Relaxed surfaces of HfFeAl (Amm2)

Miller indices refer to the conventional cell with roughly a = 8.3 Å, b = 5.1 Å, c = 8.8 Å. A slab's termination, or an adsorbate's site, needn't be the most stable one. Unless it was free, the lattice is the bulk crystal's, which may come from another functional.

A (010) slab with F added as an adsorbate (32 Al, 1 F, 32 Fe and 32 Hf atoms, net moment 1 μB), relaxed in r2SCAN with the first 52 atoms held:
97
Lattice="8.7919 0 0 -0.0351 16.708 0 0 0 25.1768" pbc="T T F"
Al 8.001 4.164 6.221
Al 7.984 12.518 6.221
Fe 6.662 0.013 6.469
Fe 6.645 8.367 6.469
Al 2.864 1.988 7.469
Al 2.879 6.333 7.46
Al 2.847 10.342 7.469
Al 2.861 14.687 7.46
Hf 8.748 1.545 7.577
Hf 5.845 2.489 7.558
Fe 1.418 4.175 7.562
Hf 5.858 5.872 7.563
Hf -0.014 6.798 7.572
Hf 8.73 9.899 7.577
Hf 5.828 10.843 7.558
Fe 1.4 12.529 7.562
Hf 5.841 14.226 7.563
Hf -0.031 15.152 7.572
Fe 4.417 8.35 7.722
Fe 4.4 16.704 7.722
Al 3.704 4.166 8.672
Al 8.033 4.186 8.75
Al 3.687 12.52 8.672
Al 8.015 12.54 8.75
Fe 2.055 8.323 8.8
Fe 6.538 8.346 8.777
Fe 2.037 16.677 8.8
Fe 6.52 16.7 8.777
Hf 1.436 2.555 10.032
Fe 5.818 4.203 10.019
Hf 1.438 5.811 10.028
Hf 1.418 10.909 10.032
Fe 5.8 12.557 10.019
Hf 1.421 14.165 10.028
Fe 0.01 0.022 10.075
Hf 4.388 1.513 10.066
Al 7.243 2.028 10.084
Al 7.26 6.339 10.082
Hf 4.398 6.839 10.076
Fe -0.008 8.376 10.075
Hf 4.37 9.867 10.066
Al 7.226 10.382 10.084
Al 7.242 14.693 10.082
Hf 4.38 15.193 10.076
Fe 2.141 0.004 11.261
Al 3.663 4.178 11.265
Fe 2.124 8.358 11.261
Al 3.646 12.532 11.265
Fe 6.537 0.004 11.416
Al 8.059 4.178 11.412
Fe 6.52 8.358 11.416
Al 8.042 12.532 11.412
Fe 4.421 0.021 12.638
Hf -0.001 1.515 12.598
Al 2.86 2.023 12.6
Hf 5.835 2.546 12.641
Hf 5.829 5.809 12.649
Al 2.858 6.339 12.594
Hf -0.005 6.837 12.603
Fe 4.384 8.376 12.603
Hf 8.76 9.865 12.613
Al 2.826 10.382 12.593
Hf 5.811 10.915 12.645
Hf 5.823 14.167 12.643
Al 2.859 14.697 12.604
Hf -0.013 15.2 12.588
Fe 1.421 4.196 12.656
Fe 1.404 12.562 12.657
Fe 6.457 16.678 13.839
Al 3.631 4.188 13.927
Fe 2.134 8.348 13.9
Fe 6.446 8.326 13.883
Al 3.615 12.54 13.927
Fe 2.129 16.702 13.903
Al 8.097 4.17 14.005
Al 8.078 12.517 13.999
Fe 0.001 16.7 14.949
Fe 0.01 8.349 14.959
Hf 1.446 2.505 15.099
Fe 5.805 4.153 15.108
Hf 1.452 5.876 15.117
Hf 4.372 6.804 15.101
Hf 4.334 9.907 15.1
Hf 1.427 10.838 15.117
Fe 5.789 12.551 15.106
Hf 1.429 14.214 15.094
Hf 4.378 1.568 15.177
Al 7.271 1.98 15.193
Al 7.262 6.328 15.217
Al 7.234 10.353 15.212
Al 7.257 14.693 15.202
Hf 4.38 15.116 15.194
Fe 2.249 8.367 16.207
Fe 2.067 0.011 16.251
Al 3.584 4.16 16.452
Al 3.578 12.512 16.453
F 4.255 16.698 16.647

A (010) slab (32 Al, 32 Fe and 32 Hf atoms), relaxed in r2SCAN with the first 52 atoms held:
96
Lattice="8.7919 0 0 -0.0351 16.708 0 0 0 25.1768" pbc="T T F"
Al 8.001 4.164 6.221
Al 7.984 12.518 6.221
Fe 6.662 0.013 6.469
Fe 6.645 8.367 6.469
Al 2.864 1.988 7.469
Al 2.879 6.333 7.46
Al 2.847 10.342 7.469
Al 2.861 14.687 7.46
Hf 8.748 1.545 7.577
Hf 5.845 2.489 7.558
Fe 1.418 4.175 7.562
Hf 5.858 5.872 7.563
Hf -0.014 6.798 7.572
Hf 8.73 9.899 7.577
Hf 5.828 10.843 7.558
Fe 1.4 12.529 7.562
Hf 5.841 14.226 7.563
Hf -0.031 15.152 7.572
Fe 4.417 8.35 7.722
Fe 4.4 16.704 7.722
Al 3.704 4.166 8.672
Al 8.033 4.186 8.75
Al 3.687 12.52 8.672
Al 8.015 12.54 8.75
Fe 2.055 8.323 8.8
Fe 6.538 8.346 8.777
Fe 2.037 16.677 8.8
Fe 6.52 16.7 8.777
Hf 1.436 2.555 10.032
Fe 5.818 4.203 10.019
Hf 1.438 5.811 10.028
Hf 1.418 10.909 10.032
Fe 5.8 12.557 10.019
Hf 1.421 14.165 10.028
Fe 0.01 0.022 10.075
Hf 4.388 1.513 10.066
Al 7.243 2.028 10.084
Al 7.26 6.339 10.082
Hf 4.398 6.839 10.076
Fe -0.008 8.376 10.075
Hf 4.37 9.867 10.066
Al 7.226 10.382 10.084
Al 7.242 14.693 10.082
Hf 4.38 15.193 10.076
Fe 2.141 0.004 11.261
Al 3.663 4.178 11.265
Fe 2.124 8.358 11.261
Al 3.646 12.532 11.265
Fe 6.537 0.004 11.416
Al 8.059 4.178 11.412
Fe 6.52 8.358 11.416
Al 8.042 12.532 11.412
Fe 4.405 0.022 12.601
Hf 8.785 1.512 12.611
Al 2.848 2.027 12.593
Hf 5.832 2.555 12.644
Hf 5.834 5.811 12.648
Al 2.864 6.339 12.594
Hf 0.001 6.838 12.601
Fe 4.388 8.376 12.602
Hf 8.767 9.866 12.611
Al 2.83 10.381 12.593
Hf 5.815 10.908 12.644
Hf 5.817 14.165 12.648
Al 2.846 14.693 12.595
Hf -0.017 15.193 12.601
Fe 1.422 4.202 12.658
Fe 1.404 12.556 12.659
Al 3.638 4.186 13.927
Fe 2.142 8.346 13.901
Fe 6.451 8.322 13.877
Al 3.621 12.54 13.927
Fe 2.124 16.7 13.9
Fe 6.433 16.676 13.876
Al 8.1 4.166 14.005
Al 8.082 12.519 14.005
Fe 0.022 8.35 14.955
Fe 0.004 16.705 14.954
Hf 4.353 1.545 15.099
Hf 1.45 2.489 15.118
Fe 5.814 4.174 15.116
Hf 1.463 5.873 15.114
Hf 4.382 6.798 15.105
Hf 4.336 9.899 15.099
Hf 1.433 10.842 15.118
Fe 5.796 12.529 15.116
Hf 1.444 14.225 15.114
Hf 4.365 15.15 15.106
Al 7.261 1.988 15.209
Al 7.275 6.332 15.217
Al 7.244 10.342 15.209
Al 7.258 14.687 15.217
Fe 2.267 0.011 16.209
Fe 2.249 8.365 16.209
Al 3.606 4.162 16.456
Al 3.588 12.516 16.456
